Relaxed point defects in Hf11N12 (P-1)

Each is one defect in a periodic cell, named by the atoms that it adds and removes. Nearby atoms may have rearranged, and its site needn't be the most stable one. Unless it was free, the lattice is the bulk crystal's, which may come from another functional.

One interstitial P atom (Hf44N48P), relaxed in r2SCAN with the lattice free:
93
Lattice="1.6016 -7.9597 6.7962 -8.0013 -1.5818 6.8026 -0.0035 -3.2136 -13.5999" pbc="T T T"
N -0.02 -3.213 -11.312
N -1.607 -4.801 -9.104
Hf 0.008 -6.371 -9.032
Hf 0.017 -3.233 -9.009
N -3.023 -6.541 -6.92
N -0.082 -6.432 -6.852
N -3.001 -3.039 -6.876
N 0.065 -9.542 -6.809
Hf -1.596 -8.142 -6.814
Hf -1.58 -4.794 -6.819
N -0.068 -3.15 -6.819
P -4.8 -4.787 -5.883
Hf -6.4 -6.348 -4.65
Hf -3.18 -9.613 -4.612
Hf -0.01 -9.597 -4.618
Hf -3.214 -6.362 -4.635
Hf 0.004 -6.351 -4.65
Hf -3.209 -3.218 -4.616
Hf 0.022 -3.237 -4.619
N -4.808 -8.003 -4.51
N -1.612 -7.976 -4.539
N -1.593 -4.789 -4.511
N -1.6 -11.157 -4.446
N -4.801 -4.779 -4.131
N -6.426 -6.404 -2.371
N -0.011 -6.392 -2.381
N -6.417 -9.568 -2.299
N -3.205 -9.571 -2.287
N 0.006 -9.563 -2.299
N -3.2 -6.4 -2.283
N -6.418 -3.181 -2.267
N -3.202 -3.188 -2.265
N -0.019 -3.209 -2.3
Hf -4.791 -11.188 -2.24
Hf -1.611 -11.195 -2.205
Hf -1.584 -7.956 -2.226
Hf -4.83 -7.94 -2.218
Hf -1.596 -4.824 -2.217
Hf -1.636 -1.571 -2.213
Hf -4.845 -4.845 -2.083
N -5.004 -11.018 -0.109
Hf -3.212 -9.733 -0.001
Hf -6.418 -9.41 -0.013
Hf 0.009 -9.397 -0.025
N -4.712 -8.035 -0.022
N -1.694 -8.031 -0.043
Hf -3.195 -6.398 0.016
N -4.732 -4.732 0.045
N -1.702 -4.747 -0.012
Hf -0.022 -3.354 -0.013
Hf -6.416 -3.312 0.029
Hf -3.199 -3.052 0.012
N -1.539 -1.647 -0.03
Hf -4.799 -11.188 2.17
Hf -4.833 -7.943 2.187
Hf -1.583 -7.928 2.155
Hf -4.819 -4.802 2.211
Hf -1.59 -4.824 2.191
Hf -4.783 -1.558 2.156
Hf -1.63 -1.568 2.179
N -6.404 -9.568 2.267
N -0.007 -9.566 2.259
N -3.2 -9.544 2.286
N -3.212 -6.383 2.292
N -0.003 -6.37 2.349
N -6.404 -3.181 2.271
N -3.206 -3.194 2.275
N 0.002 -3.181 2.255
N -6.404 -6.371 2.365
N -1.607 -7.976 4.416
N -4.81 -1.595 4.434
N -4.804 -7.97 4.502
N -4.808 -4.783 4.536
N -1.6 -4.791 4.491
Hf -6.41 -3.175 4.547
Hf -6.423 -9.513 4.568
Hf -3.186 -9.544 4.586
Hf -6.434 -6.415 4.616
Hf -3.183 -6.41 4.571
Hf -0.028 -6.414 4.609
Hf -3.213 -3.153 4.554
N -6.595 -3.34 6.679
N -6.305 -9.596 6.776
N -3.275 -9.603 6.763
Hf -4.798 -7.953 6.794
Hf 1.569 -7.963 6.767
N -6.317 -6.312 6.802
N -3.299 -6.307 6.781
Hf -4.803 -4.619 6.795
Hf -6.418 -9.514 8.999
Hf -6.429 -6.387 8.989
N -4.802 -7.945 9.072
N -6.408 -9.551 11.29
